Relaxed crystal structures

AgZnInTe3 (C2221), relaxed in r2SCAN:
{"group": "C222_1", "cell": {"a": 19.07, "b": 6.375, "c": 6.346}, "sites": [["Ag", "4a", 0.089, 0, 0], ["In", "4a", 0.4147, 0, 0], ["Zn", "4a", 0.7487, 0, 0], ["Te", "4b", 0, 0.7595, 0.25], ["Te", "8c", 0.1739, 0.2478, 0.2516]]}
